Relaxed structures from a DFT study of the reaction Rh(acac)(cod)* → Rh(cyclo[CH2CH2CHCHCH2CHCHCH])(acac)* + H* on Rh(111) precovered with 10.2 Si per nm²

They can include metastable forms and reference structures, such as a clean host or a free molecule. Learned potentials proposed many of the starting structures, and made any amorphous part.

A slab (Rh100Si16), relaxed in rev-vdW-DF2 with the first 50 atoms held:
116
Lattice="13.4753 0 0 -6.7377 11.67 0 0 0 27.5" pbc="T T F"
Rh 0 1.556 6
Rh 2.695 1.556 6
Rh 5.39 1.556 6
Rh 8.085 1.556 6
Rh 10.78 1.556 6
Rh -1.347 3.89 6
Rh 1.348 3.89 6
Rh 4.043 3.89 6
Rh 6.738 3.89 6
Rh 9.433 3.89 6
Rh -2.695 6.224 6
Rh 0 6.224 6
Rh 2.695 6.224 6
Rh 5.39 6.224 6
Rh 8.085 6.224 6
Rh -4.043 8.558 6
Rh -1.347 8.558 6
Rh 1.348 8.558 6
Rh 4.043 8.558 6
Rh 6.738 8.558 6
Rh -5.39 10.892 6
Rh -2.695 10.892 6
Rh 0 10.892 6
Rh 2.695 10.892 6
Rh 5.39 10.892 6
Rh 1.348 0.778 8.2
Rh 4.043 0.778 8.2
Rh 6.738 0.778 8.2
Rh 9.433 0.778 8.2
Rh 12.128 0.778 8.2
Rh 0 3.112 8.2
Rh 2.695 3.112 8.2
Rh 5.39 3.112 8.2
Rh 8.085 3.112 8.2
Rh 10.78 3.112 8.2
Rh -1.347 5.446 8.2
Rh 1.348 5.446 8.2
Rh 4.043 5.446 8.2
Rh 6.738 5.446 8.2
Rh 9.433 5.446 8.2
Rh -2.695 7.78 8.2
Rh 0 7.78 8.2
Rh 2.695 7.78 8.2
Rh 5.39 7.78 8.2
Rh 8.085 7.78 8.2
Rh -4.043 10.114 8.2
Rh -1.347 10.114 8.2
Rh 1.348 10.114 8.2
Rh 4.043 10.114 8.2
Rh 6.738 10.114 8.2
Rh 4.039 2.331 10.347
Rh 12.129 2.329 10.348
Rh 2.681 9.345 10.347
Rh 2.702 0.009 10.352
Rh 5.386 0.003 10.364
Rh 8.085 0 10.357
Rh 10.769 0.003 10.353
Rh 1.335 2.319 10.358
Rh 6.741 2.336 10.367
Rh 9.427 2.331 10.365
Rh -0.005 4.671 10.387
Rh 2.701 4.669 10.38
Rh 5.389 4.661 10.364
Rh 8.085 4.65 10.356
Rh 10.782 4.655 10.365
Rh -4.047 7.009 10.356
Rh -1.356 7.009 10.365
Rh 1.347 7.012 10.36
Rh 4.052 7.007 10.358
Rh 6.736 7.007 10.371
Rh -2.695 9.345 10.364
Rh 0.004 9.346 10.359
Rh 5.4 9.337 10.378
Rh 8.076 9.332 10.385
Rh -6.734 11.667 10.358
Rh 8.078 1.537 12.607
Rh -0.031 1.569 12.596
Rh 2.7 1.585 12.62
Rh 5.361 1.584 12.619
Rh 10.804 1.573 12.636
Rh -1.365 3.882 12.611
Rh 4.057 3.888 12.6
Rh -2.682 6.223 12.61
Rh 0.005 6.227 12.642
Rh 2.684 6.23 12.638
Rh 5.368 6.238 12.614
Rh 8.072 6.243 12.557
Rh -4.037 8.544 12.639
Rh -1.366 8.569 12.631
Rh 4.042 8.566 12.555
Rh -5.391 10.876 12.587
Rh -2.717 10.893 12.645
Rh 0.007 10.907 12.618
Rh 2.685 10.906 12.626
Rh 5.404 10.904 12.612
Rh 1.347 3.903 12.66
Rh 6.711 3.922 12.676
Rh 9.445 3.916 12.664
Rh 1.344 8.558 12.66
Rh 6.733 8.572 13.046
Si 2.642 0.028 14.446
Si 1.233 2.319 14.403
Si 9.427 2.307 14.449
Si 8.093 4.8 14.442
Si -1.391 5.349 14.441
Si 5.401 0.012 14.471
Si 6.726 2.3 14.45
Si 4.048 5.317 14.456
Si 1.345 5.454 14.472
Si 8.314 7.526 14.535
Si -2.591 7.746 14.485
Si 5.001 7.701 14.521
Si -0.039 9.348 14.466
Si 2.779 9.315 14.45
Si 6.764 10.569 14.527
Si 4.078 11.656 14.462
